Relaxed structures: Fm-3m Ag(100) on Pbca PdSe2(001)

4 cells of Ag(100) on 1 of PdSe2(001), with [01-1] along [100]; the film is strained by +2.2% and +0.1% in the plane and −1.6% along its normal. The learned potential PET-MAD placed the film on the substrate, for up to three pairs of terminations. DFT then relaxed up to 6 Å on each side of the interface, with the rest of the substrate held and the rest of the film rigid, and the same atoms of each slab alone.

The interface (24 Ag, 12 Pd and 24 Se atoms), relaxed in r2SCAN+rVV10:
60
Lattice="5.7768 0 0 0 5.9009 0 0 0 46.08" pbc="T T F"
Se 3.528 2.279 6.611
Se 5.144 5.23 6.611
Pd 2.916 0.036 7.396
Pd 5.754 2.988 7.4
Se 0.643 0.716 8.055
Se 2.252 3.667 8.056
Se 3.531 0.692 10.422
Se 5.135 3.641 10.423
Pd 0 0 11.127
Pd 2.888 2.95 11.127
Se 0.646 2.25 11.848
Se 2.242 5.2 11.848
Se 3.534 2.25 14.277
Se 5.131 5.2 14.277
Pd 2.888 0 14.999
Pd 0 2.95 14.999
Se 0.646 0.701 15.721
Se 2.242 3.651 15.721
Se 3.534 0.701 18.15
Se 5.131 3.651 18.15
Pd 0 0 18.872
Pd 2.888 2.95 18.872
Se 0.646 2.25 19.593
Se 2.242 5.2 19.593
Se 3.534 2.25 22.022
Se 5.131 5.2 22.022
Pd 2.888 0 22.744
Pd 0 2.95 22.744
Se 0.649 0.698 23.459
Se 2.24 3.649 23.459
Se 3.578 0.728 25.735
Se 5.085 3.678 25.735
Pd 2.905 2.925 26.581
Pd 5.758 5.876 26.581
Se 0.633 2.254 27.23
Se 2.254 5.204 27.23
Ag 2.917 0.535 29.525
Ag 5.757 0.454 29.488
Ag 2.908 3.406 29.488
Ag 5.748 3.483 29.526
Ag 1.441 1.964 31.493
Ag 4.333 1.962 31.498
Ag 1.448 4.915 31.493
Ag 4.332 4.913 31.498
Ag 0 0.491 33.509
Ag 2.889 0.486 33.508
Ag 0 3.436 33.507
Ag 2.889 3.442 33.509
Ag 1.444 1.964 35.511
Ag 4.333 1.964 35.511
Ag 1.444 4.914 35.511
Ag 4.333 4.914 35.511
Ag 2.885 0.487 37.529
Ag 5.774 0.487 37.529
Ag 2.885 3.437 37.529
Ag 5.774 3.437 37.529
Ag 1.44 1.964 39.502
Ag 4.329 1.964 39.502
Ag 1.44 4.915 39.502
Ag 4.329 4.915 39.502

The slab of Pbca PdSe2(001) alone (12 Pd and 24 Se atoms), relaxed in r2SCAN+rVV10:
36
Lattice="5.7768 0 0 0 5.9009 0 0 0 34.56" pbc="T T F"
Se 3.528 2.279 6.954
Se 5.144 5.23 6.955
Pd 2.916 0.036 7.74
Pd 5.754 2.988 7.744
Se 0.643 0.716 8.399
Se 2.252 3.667 8.399
Se 3.531 0.692 10.765
Se 5.135 3.641 10.767
Pd 0 0 11.47
Pd 2.888 2.95 11.47
Se 0.646 2.25 12.192
Se 2.242 5.2 12.192
Se 3.534 2.25 14.621
Se 5.131 5.2 14.621
Pd 2.888 0 15.343
Pd 0 2.95 15.343
Se 0.646 0.701 16.065
Se 2.242 3.651 16.065
Se 3.534 0.701 18.494
Se 5.131 3.651 18.494
Pd 0 0 19.215
Pd 2.888 2.95 19.215
Se 0.646 2.25 19.937
Se 2.242 5.2 19.937
Se 3.534 2.25 22.366
Se 5.131 5.2 22.366
Pd 2.888 0 23.088
Pd 0 2.95 23.088
Se 0.646 0.7 23.802
Se 2.243 3.651 23.802
Se 3.531 0.729 26.194
Se 5.133 3.679 26.194
Pd 0.021 0.039 26.845
Pd 2.867 2.989 26.846
Se 0.651 2.271 27.627
Se 2.237 5.221 27.627

The strained slab of Fm-3m Ag(100) alone (24 Ag atoms), relaxed in r2SCAN+rVV10:
24
Lattice="5.7768 0 0 0 5.9009 0 0 0 23.04" pbc="T T F"
Ag 2.886 0.49 6.526
Ag 5.775 0.49 6.526
Ag 2.886 3.441 6.526
Ag 5.775 3.441 6.526
Ag 1.443 1.964 8.499
Ag 4.332 1.964 8.499
Ag 1.443 4.914 8.499
Ag 4.332 4.914 8.499
Ag 0 0.488 10.516
Ag 2.889 0.488 10.516
Ag 0 3.438 10.516
Ag 2.889 3.438 10.516
Ag 1.446 1.963 12.524
Ag 4.335 1.963 12.524
Ag 1.446 4.914 12.524
Ag 4.335 4.914 12.524
Ag 2.887 0.487 14.542
Ag 5.776 0.487 14.542
Ag 2.887 3.437 14.542
Ag 5.776 3.437 14.542
Ag 1.442 1.964 16.514
Ag 4.33 1.964 16.514
Ag 1.442 4.914 16.514
Ag 4.33 4.914 16.514
